Relaxed structures from a DFT study of interstitial H in amorphous In-Ga-Zn oxide (In:Ga:Zn = 1:4:1)

They can include metastable forms and reference structures, such as a clean host or a free molecule. Learned potentials proposed many of the starting structures, and made any amorphous part.

A periodic cell (Ga48HIn12O102Zn12, charge -1), relaxed in HSE06:
175
Lattice="12.8583 0 0 0 12.8583 0 0 0 12.8583" pbc="T T T"
Ga 1.698 9.308 0.017
O 0.768 7.427 0.077
Ga 11.901 8.143 0.161
Ga 6.104 10.137 0.151
In 1.719 0.012 0.272
Ga 9.718 2.349 0.29
Ga 6.366 6.739 0.396
Ga 3.409 5.101 0.579
O 7.462 11.424 0.578
O 6.006 1.174 0.671
O 11.118 6.387 0.669
Zn 11.686 12.352 0.817
O 11.222 1.522 0.887
O 6.64 8.502 0.913
O 4.107 3.396 0.991
O 8.271 5.865 0.993
O 1.462 2.072 1.22
Ga 5 12.46 1.224
Zn 7.004 4.145 1.476
O 5.025 10.647 1.584
Ga 9.032 11.372 1.594
O 3.414 0.421 1.734
O 8.626 2.804 1.715
O 2.118 8.885 1.765
O 0.54 12.102 1.8
O 5.834 5.787 1.879
O 11.902 8.755 2.002
Ga 3.08 2.283 2.078
In 12.533 2.623 2.12
O 2.991 5.688 2.34
Zn 7.074 1.471 2.369
Ga 11.431 5.907 2.409
Zn 3.684 9.681 2.471
O 8.983 9.709 2.493
O 10.621 11.915 2.458
O 11.087 4.113 2.563
Ga 0.709 8.139 2.635
O 0.295 6.328 2.879
Ga 8.384 6.474 2.891
O 8.282 12.766 2.937
In 7.073 8.665 3.022
O 6.502 3.137 3.121
Ga 4.565 6.405 3.053
O 5.653 0.05 3.157
Ga 9.445 3.463 3.232
Ga 10.449 8.835 3.151
O 10.204 6.994 3.273
Ga 0.362 12.748 3.446
O 4.677 8.201 3.468
Ga 10.142 0.43 3.61
O 11.965 1.205 3.603
O 1.04 3.587 3.58
Ga 1.65 5.296 3.632
O 3.744 2.427 3.807
O 8.572 4.916 3.896
In 3.767 0.046 4.035
Ga 6.995 11.976 4.017
O 6.393 10.28 4.186
O 3.495 10.704 4.195
Ga 5.201 3.502 4.276
O 0.882 8.706 4.325
O 1.813 0.537 4.369
O 9.606 2.059 4.376
O 4.837 5.318 4.515
Zn 1.678 10.383 4.751
O 0.039 11.573 4.866
Zn 1.338 2.355 5.035
O 10.717 9.292 4.997
Ga 4.887 9.382 5.119
O 2.175 6.099 5.202
H 6.12 7.23 5.161
O 10.001 12.267 5.232
O 6.495 8.097 5.352
Ga 11.27 10.967 5.429
Zn 9.188 5.154 5.721
O 7.264 12.428 5.833
Zn 10.807 2.334 5.95
O 4.552 0.497 5.961
O 10.901 4.275 5.995
O 9.106 7.091 6.132
In 1.215 7.788 6.148
O 5.404 3.224 6.182
In 3.952 5.989 6.336
O 12.637 1.705 6.404
O 12.122 7.002 6.362
Ga 10.622 8.018 6.438
O 4.091 8.127 6.444
O 1.584 9.867 6.621
O 2.312 2.572 6.676
O 4.651 10.638 6.662
Ga 8.916 12.634 6.714
Ga 4.015 2.045 6.766
Ga 5.674 12.164 6.774
In 0.407 12.661 6.901
O 5.921 6.014 7.116
Ga 11.793 5.326 7.167
In 7.411 7.533 7.163
O 11.726 11.285 7.208
O 8.239 4.437 7.281
O 9.607 1.343 7.369
Ga 6.432 4.256 7.376
Ga 2.908 10.697 7.516
O 0.581 4.809 7.687
O 2.265 12.403 7.684
O 8.992 11.223 7.923
O 1.915 7.262 8.001
In 0.654 2.766 8.115
O 3.579 4.901 8.095
Ga 4.689 8.565 8.176
O 10.534 8.731 8.156
O 6.474 9.12 8.188
O 10.631 5.928 8.492
Ga 10.643 10.528 8.474
O 6.306 12.389 8.472
O 4.407 1.927 8.568
Ga 1.933 5.498 8.758
O 11.533 3.179 8.929
Ga 9.036 5.109 8.925
O 3.335 9.585 8.94
Ga 10.041 2.138 8.969
O 7.796 6.572 9.001
O 0.485 0.849 9.109
O 5.962 4.062 9.232
In 7.415 10.676 9.257
Ga 4.018 3.565 9.392
O 4.616 7.301 9.544
Ga 5.268 0.622 9.573
O 2.029 3.578 9.604
Zn 5.941 5.954 9.63
Ga 1.877 8.285 9.617
O 8.86 3.397 9.677
Ga 2.086 12.846 9.667
O 3.89 12.331 9.768
In 11.374 7.414 9.861
O 0.124 8.818 9.856
O 11.018 10.953 10.197
O 1.522 11.166 10.159
O 10.623 0.941 10.303
O 2.059 6.461 10.344
O 8.339 9.244 10.499
Ga 8.111 7.465 10.643
Zn 7.282 3.169 10.707
O 7.981 12.052 10.705
Ga 12.457 1.078 10.788
Zn 11.59 3.982 10.791
O 12.282 5.772 10.834
O 6.178 1.462 10.908
O 9.358 6.136 10.91
Ga 12.781 10.638 10.863
In 3.692 10.767 11.092
O 3.949 3.229 11.23
O 2.205 1.059 11.328
Ga 4.377 7.772 11.324
Ga 9.617 12.654 11.328
O 0.064 2.711 11.435
Ga 1.952 2.966 11.423
O 6.593 6.798 11.428
O 2.724 8.744 11.353
O 5.296 9.406 11.47
Zn 9.81 9.941 11.553
O 10.683 8.282 11.668
Ga 0.965 6.05 11.761
O 12.679 12.494 11.889
Ga 6.978 0.081 12.137
O 10.187 3.862 12.238
O 5.322 11.936 12.2
O 8.662 1.089 12.308
O 6.635 3.785 12.42
Ga 5.226 2.617 12.461
O 1.867 4.61 12.52
O 12.807 9.835 12.524
Ga 9.705 5.588 12.64
O 4.348 6.527 12.69
O 10.053 11.463 12.729
O 2.59 10.996 12.819

A periodic cell (Ga48In12O102Zn12), relaxed in r2SCAN:
174
Lattice="12.8583 0 0 0 12.8583 0 0 0 12.8583" pbc="T T T"
O 0.78 7.397 0.041
Ga 1.742 9.166 -0.001
Ga 6.182 10.179 0.052
O 2.697 10.869 0.103
Ga 11.899 8.136 0.159
Ga 9.728 2.368 0.299
In 1.76 12.796 0.284
Ga 6.447 6.711 0.41
Ga 3.401 5.148 0.588
O 7.469 11.479 0.595
O 6.023 1.2 0.705
O 11.107 6.399 0.658
O 6.738 8.52 0.845
Zn 11.707 12.34 0.825
O 11.241 1.527 0.868
O 4.126 3.446 1.019
O 8.24 5.886 1.024
O 1.468 2.038 1.221
Ga 5.077 12.45 1.305
Zn 7.023 4.111 1.461
Ga 9.033 11.39 1.603
O 8.633 2.799 1.745
O 5.207 10.558 1.698
O 3.444 0.393 1.764
O 2.009 8.858 1.825
O 0.568 12.066 1.832
Ga 3.082 2.297 2.049
O 11.737 8.748 2.014
In 12.535 2.674 2.09
O 6.094 6.023 2.145
O 3.037 5.79 2.334
Zn 3.54 9.828 2.294
Zn 7.108 1.475 2.395
Ga 11.307 5.953 2.426
O 10.619 11.913 2.461
O 11.057 4.14 2.599
O 8.801 9.756 2.551
Ga 0.552 8.204 2.696
In 6.693 9.093 2.842
O 0.192 6.372 2.91
Ga 8.108 6.322 3.021
O 8.272 12.767 2.99
O 6.421 3.144 3.053
Ga 4.597 6.515 3.144
O 5.655 0.018 3.205
O 9.934 6.978 3.2
Ga 10.251 8.809 3.178
Ga 9.454 3.441 3.278
Ga 0.357 12.792 3.44
O 1.077 3.651 3.533
O 4.593 8.362 3.469
Ga 10.154 0.429 3.637
O 11.956 1.245 3.586
Ga 1.645 5.387 3.578
O 3.707 2.399 3.801
O 8.476 4.806 3.989
In 3.724 0.146 4.055
O 7.257 7.543 4.142
O 3.391 10.791 4.106
Ga 7.01 12.034 4.144
Ga 5.157 3.511 4.255
O 9.583 2.037 4.423
O 0.638 8.782 4.384
O 1.74 0.549 4.515
O 4.714 5.29 4.515
O 6.348 10.327 4.516
Zn 1.589 10.394 4.699
O 12.842 11.571 4.816
Zn 1.317 2.463 5.03
O 10.58 9.263 5.025
O 2.18 6.244 5.132
Ga 4.63 9.634 5.051
O 10.01 12.263 5.252
Ga 11.243 10.912 5.428
Zn 9.191 5.148 5.765
O 7.277 12.529 5.918
O 4.528 0.487 5.984
Zn 10.779 2.369 5.987
O 10.92 4.297 5.959
O 5.419 3.153 6.129
O 9.034 7.049 6.221
In 1.095 7.779 6.16
In 3.916 6.054 6.341
O 4.721 8.138 6.284
O 12.625 1.789 6.39
O 12.046 6.997 6.413
In 7.079 7.611 6.372
Ga 10.523 8.008 6.513
O 1.758 9.792 6.533
O 2.308 2.605 6.672
O 4.56 10.7 6.707
In 0.434 12.731 6.733
Ga 8.961 12.681 6.749
Ga 4.002 2.049 6.78
Ga 5.669 12.184 6.82
O 5.96 5.925 6.982
Ga 11.768 5.29 7.214
O 11.827 11.257 7.174
Ga 6.49 4.148 7.286
O 8.29 4.301 7.269
O 9.649 1.382 7.403
O 0.608 4.829 7.649
Ga 2.853 10.755 7.588
O 2.204 12.438 7.715
O 2.186 7.225 7.857
O 6.649 9.164 7.912
O 9.087 11.279 7.949
In 0.651 2.765 8.148
O 3.654 4.883 8.084
Ga 4.859 8.742 8.121
O 10.602 8.766 8.199
O 10.607 5.929 8.506
Ga 10.737 10.573 8.474
O 6.32 12.367 8.511
O 4.405 1.904 8.578
Ga 1.986 5.46 8.707
O 11.535 3.232 8.927
Ga 8.972 5.153 8.898
O 7.756 6.584 8.89
O 3.393 9.588 8.915
Ga 10.042 2.182 9.014
O 0.484 0.874 9.178
O 5.99 4.044 9.166
Zn 5.908 6.006 9.161
In 7.493 10.656 9.209
Ga 4.067 3.557 9.403
O 4.692 7.408 9.439
Ga 5.277 0.614 9.6
O 2.06 3.577 9.6
Ga 2.05 8.227 9.589
Ga 2.087 0.018 9.7
O 8.873 3.443 9.727
In 11.414 7.438 9.821
O 0.278 8.782 9.806
O 3.897 12.317 9.772
O 11.105 10.945 10.21
O 1.608 11.168 10.249
O 10.627 0.968 10.35
O 2.095 6.426 10.279
Ga 8.03 7.457 10.508
O 8.339 9.246 10.497
Zn 7.25 3.266 10.687
O 7.976 12.057 10.722
Zn 11.57 3.995 10.805
O 12.289 5.772 10.797
Ga 12.459 1.084 10.854
O 6.175 1.49 10.932
O 9.283 6.168 10.924
Ga 12.844 10.569 10.86
In 3.695 10.742 11.116
O 3.967 3.255 11.244
Ga 4.653 7.733 11.297
O 2.263 1.058 11.374
Ga 1.97 2.967 11.432
O 6.513 6.898 11.417
O 2.878 8.66 11.37
O 5.411 9.477 11.365
Ga 9.611 12.663 11.356
O 0.077 2.74 11.459
Zn 9.825 9.935 11.526
O 10.745 8.302 11.62
Ga 0.978 6.037 11.704
O 12.728 12.487 11.938
Ga 6.981 0.128 12.145
O 10.19 3.896 12.27
O 5.305 11.937 12.287
O 8.665 1.092 12.352
O 6.625 3.838 12.434
Ga 5.229 2.634 12.48
O 1.881 4.626 12.52
O 0.012 9.808 12.539
Ga 9.678 5.632 12.629
O 10.066 11.441 12.734
O 4.453 6.537 12.794
